Relaxed surfaces of Cd2AgInS4 (Pmn21)

Miller indices refer to the conventional cell with roughly a = 8.2 Å, b = 7.1 Å, c = 6.7 Å. A slab's termination, or an adsorbate's site, needn't be the most stable one. Unless it was free, the lattice is the bulk crystal's, which may come from another functional.

A (110) slab (4 Ag, 8 Cd, 4 In and 16 S atoms), relaxed in r2SCAN+rVV10:
32
Lattice="6.6845 0 0 0 10.8163 0 0 0 24.1503" pbc="T T F"
S 0.791 2.515 7.044
S 4.203 10.517 7.501
Ag 3.063 1.867 7.709
Cd 6.463 0.506 7.984
S 0.809 6.288 8.335
In 0.088 3.993 8.843
S 4.269 3.848 8.878
Cd 3.138 6.038 9.057
S 0.956 9.964 9.738
In 3.422 9.996 9.743
Cd 0.05 7.676 10.299
S 4.211 7.748 10.458
Cd 3.417 3.025 11.136
S 0.878 3.223 11.087
Ag 0.085 0.842 11.398
S 4.23 0.684 11.547
S 0.888 7.012 12.603
Ag 3.427 6.854 12.753
Cd 0.074 4.671 13.014
S 4.22 4.473 13.063
S 0.869 10.764 13.693
Cd 3.392 0.02 13.851
In 0.08 8.516 14.408
S 4.298 8.548 14.412
Cd 6.48 1.658 15.093
In 3.431 3.703 15.308
S 0.927 3.848 15.273
S 4.151 1.408 15.815
Cd 3.121 7.19 16.166
Ag 6.405 5.829 16.441
S 0.861 7.995 16.649
S 4.134 5.181 17.106

A (120) slab (8 Ag, 16 Cd, 8 In and 32 S atoms), relaxed in r2SCAN+rVV10:
64
Lattice="6.6845 0 0 0 17.8742 0 0 0 28.3954" pbc="T T F"
S 4.18 0.699 6.953
S 0.768 3.495 7.351
Cd 6.43 1.299 7.675
Ag 3.026 2.667 7.798
S 4.135 14.839 8.549
In 3.451 17.162 8.804
S 0.962 17.279 8.826
Cd 6.384 15.213 9.351
S 4.258 4.251 9.476
In 0.079 4.357 9.515
S 0.804 6.691 9.794
S 4.121 11.074 10.181
Cd 3.147 6.255 10.388
Ag 3.554 13.514 10.617
S 0.955 13.691 10.895
S 4.22 0.283 10.998
Ag 0.093 0.406 11.008
Cd 6.363 11.557 10.961
Cd 3.413 2.647 11.264
S 0.869 2.833 11.338
Cd 0.027 7.462 12.064
S 4.186 7.581 12.179
In 3.371 9.943 12.189
S 0.908 9.831 12.266
S 4.312 14.523 12.866
In 0.093 14.653 13.033
Cd 3.421 16.883 13.024
S 0.874 16.98 13.111
S 4.213 3.619 13.503
Cd 0.076 3.677 13.578
Ag 3.366 5.961 14.003
S 0.828 6.057 14.018
S 4.17 10.81 14.377
Ag 0.024 10.906 14.392
Cd 3.419 13.19 14.818
S 0.87 13.248 14.893
S 4.216 17.761 15.284
In 3.435 2.214 15.362
Cd 0.079 17.858 15.372
S 0.969 2.344 15.529
S 4.25 7.036 16.13
In 0.028 6.924 16.207
S 0.843 9.286 16.216
Cd 3.369 9.405 16.332
S 4.211 14.034 17.058
Cd 0.071 14.22 17.131
Cd 3.021 5.31 17.434
Ag 3.435 16.461 17.387
S 0.878 16.583 17.398
S 4.297 3.176 17.5
Ag 0.212 3.353 17.778
Cd 6.49 10.612 18.007
S 0.778 5.793 18.214
S 4.146 10.176 18.602
In 3.422 12.51 18.88
S 0.916 12.616 18.919
Cd 3.042 1.654 19.045
S 4.305 17.463 19.57
In 0.109 17.579 19.591
S 0.792 2.028 19.846
Ag 6.368 14.2 20.597
Cd 3.087 15.568 20.72
S 4.111 13.372 21.045
S 0.838 16.168 21.443

A (010) slab (4 Ag, 8 Cd, 4 In and 16 S atoms), relaxed in r2SCAN+rVV10:
32
Lattice="6.6845 0 0 0 8.2158 0 0 0 26.0977" pbc="T T F"
S 4.074 2.022 6.879
S 4.074 6.194 6.879
Cd 6.322 2.104 7.748
Cd 6.322 6.111 7.748
In 3.405 0 8.066
S 0.915 0 8.156
Ag 3.52 4.108 8.199
S 0.923 4.108 8.502
S 4.183 0 10.47
Ag 0.047 0 10.556
S 4.305 4.108 10.662
In 0.087 4.108 10.849
Cd 3.419 2.022 11.773
Cd 3.419 6.194 11.773
S 0.873 2.036 11.904
S 0.873 6.179 11.904
S 4.215 2.072 14.193
S 4.215 6.144 14.193
Cd 0.077 2.086 14.324
Cd 0.077 6.129 14.324
In 3.429 0 15.249
S 0.963 0 15.436
Ag 3.389 4.108 15.542
S 0.84 4.108 15.628
S 4.265 0 17.596
Ag 0.178 0 17.898
S 4.257 4.108 17.942
In 0.063 4.108 18.032
Cd 2.98 2.003 18.35
Cd 2.98 6.212 18.35
S 0.732 2.086 19.219
S 0.732 6.13 19.219

A (100) slab (4 Ag, 8 Cd, 4 In and 16 S atoms), relaxed in r2SCAN+rVV10 with the first 16 atoms held:
32
Lattice="6.6845 0 0 0 7.0351 0 0 0 28.8136" pbc="T T F"
S 4.144 1.106 11.308
Ag 6.674 1.142 11.308
S 0.897 5.805 11.308
In 3.346 5.829 11.308
S 4.16 4.71 13.326
S 0.817 2.325 13.398
Cd 3.336 2.331 13.351
Cd 6.678 4.704 13.372
In 0.004 1.206 15.416
S 4.239 1.23 15.416
S 0.802 5.929 15.416
Ag 3.332 5.893 15.416
S 0.817 2.325 17.434
Cd 3.336 2.331 17.48
S 4.16 4.71 17.506
Cd 6.678 4.704 17.459
S 4.236 1.472 6.941
S 0.794 5.836 7.044
In 6.427 0.85 7.624
Ag 3.131 6.417 7.666
S 0.86 2.32 9.221
Cd 3.41 2.305 9.167
Cd 0.044 4.71 9.165
S 4.173 4.743 9.257
S 4.202 1.115 19.538
S 0.857 5.821 19.566
In 3.344 5.829 19.567
Ag 0.129 1.322 19.706
Cd 6.497 4.125 21.109
Cd 2.968 2.525 21.214
S 4.125 4.709 21.608
S 0.737 2.075 22.02

A (120) slab (8 Ag, 16 Cd, 8 In and 32 S atoms), relaxed in r2SCAN+rVV10:
64
Lattice="6.6845 0 0 0 17.8742 0 0 0 26.7337" pbc="T T F"
S 4.163 1.385 7.065
S 0.758 3.811 7.349
S 4.19 8.333 7.669
In 6.435 1.67 7.774
Cd 3.106 3.394 8.021
S 0.901 11.105 8.178
S 4.018 15.328 8.25
Cd 6.432 8.977 8.401
Ag 3.233 10.406 8.669
Cd 3.424 17.579 8.929
S 0.814 17.8 9.017
Ag 6.204 15.478 9.256
Cd 0.031 4.833 9.613
S 4.186 4.835 9.668
S 0.924 7.145 9.723
In 3.391 7.217 9.667
S 4.366 11.84 10.404
In 0.166 11.899 10.361
Cd 3.525 14.246 10.414
S 0.965 14.201 10.761
S 4.16 0.852 11.129
Cd 0.02 0.897 11.269
Ag 3.332 3.213 11.464
S 0.799 3.313 11.51
S 4.232 8.022 11.848
Ag 0.095 8.039 11.986
S 0.931 10.429 12.217
Cd 3.464 10.418 12.276
S 4.198 15.06 12.798
Cd 0.043 15.021 12.972
S 0.928 17.405 13.141
In 3.399 17.362 13.058
S 4.27 4.245 13.593
In 0.057 4.288 13.676
Cd 3.386 6.629 13.762
S 0.856 6.591 13.936
Cd 0.122 11.232 14.458
S 4.273 11.222 14.517
Ag 3.437 13.612 14.748
S 0.89 13.628 14.886
S 4.141 0.463 15.224
Ag 6.674 0.563 15.27
Cd 3.362 2.879 15.465
S 0.818 2.925 15.605
S 4.308 7.449 15.973
Cd 0.183 7.405 16.32
S 1.024 9.811 16.33
In 3.508 9.752 16.373
S 4.266 14.505 17.01
In 0.049 14.433 17.066
S 0.844 16.815 17.066
Cd 3.373 16.817 17.121
Ag 2.862 6.173 17.478
S 4.156 3.851 17.716
Cd 0.082 4.071 17.805
Ag 6.575 11.244 18.064
Cd 3.089 12.674 18.333
S 0.676 6.323 18.483
S 4.244 10.546 18.555
Cd 6.448 0.383 18.713
In 3.092 2.106 18.959
S 0.848 13.318 19.065
S 4.1 17.839 19.385
S 0.82 2.391 19.668

A (100) slab (4 Ag, 8 Cd, 4 In and 16 S atoms), relaxed in r2SCAN+rVV10:
32
Lattice="6.6845 0 0 0 7.0351 0 0 0 30.8107" pbc="T T F"
S 4.136 4.853 6.874
Cd 4.211 2.803 7.939
S 0.731 5.612 8.789
In 3.154 5.772 8.906
S 4.224 0.972 9.431
Ag 0.152 0.66 9.85
S 4.067 4.702 11.015
Cd 6.615 4.84 11.033
Cd 3.282 2.338 11.41
S 0.749 2.418 11.416
Ag 3.275 5.829 13.13
S 0.725 5.912 13.22
In 6.626 1.205 13.425
S 4.157 1.183 13.452
S 4.075 4.735 15.33
Cd 6.618 4.693 15.287
S 0.733 2.3 15.481
Cd 3.276 2.342 15.524
In 3.284 5.83 17.385
S 0.815 5.852 17.359
S 4.067 1.123 17.59
Ag 6.618 1.206 17.681
S 4.092 4.617 19.395
Cd 6.624 4.697 19.401
Cd 3.273 2.195 19.777
S 0.725 2.333 19.796
Ag 3.494 6.375 20.961
S 0.882 6.063 21.38
In 6.496 1.263 21.905
S 4.073 1.423 22.022
Cd 0.869 4.232 22.872
S 0.794 2.182 23.936

A (110) slab (6 Ag, 12 Cd, 6 In and 24 S atoms), relaxed in r2SCAN+rVV10 with the first 24 atoms held:
48
Lattice="6.6845 0 0 0 10.8163 0 0 0 29.494" pbc="T T F"
S 0.817 3.1 11.146
Cd 3.336 3.069 11.181
S 4.144 0.72 11.58
Ag 6.674 0.743 11.607
Ag 3.332 6.953 12.544
S 0.802 6.976 12.571
S 4.16 4.596 13.004
Cd 6.678 4.627 12.969
Cd 3.336 10.78 13.839
S 0.817 10.741 13.865
In 0.004 8.481 14.327
S 4.239 8.496 14.345
S 0.897 3.776 15.149
In 3.346 3.791 15.167
S 4.16 1.531 15.629
Cd 6.678 1.491 15.655
Cd 3.336 7.644 16.525
S 0.817 7.676 16.49
S 4.144 5.295 16.923
Ag 6.674 5.319 16.95
S 0.802 0.736 17.914
Ag 3.332 0.713 17.887
S 4.16 9.172 18.348
Cd 6.678 9.203 18.313
S 0.738 2.514 7.06
S 4.14 10.577 7.474
Ag 3.034 1.948 7.715
Cd 6.418 0.492 7.984
S 0.774 6.236 8.355
In 0.068 3.941 8.913
S 4.243 3.86 8.931
Cd 3.116 6.051 9.038
In 3.357 10.088 9.72
S 0.892 10.012 9.793
Cd 0.031 7.694 10.261
S 4.193 7.828 10.34
S 0.85 4.444 19.154
Cd 3.373 4.578 19.233
S 4.235 2.26 19.701
In 0.015 2.184 19.774
Cd 6.459 6.221 20.457
In 3.411 8.331 20.582
S 0.9 8.412 20.563
S 4.116 6.036 21.139
Cd 3.076 0.964 21.51
Ag 6.377 10.324 21.779
S 0.797 1.695 22.02
S 4.08 9.758 22.434
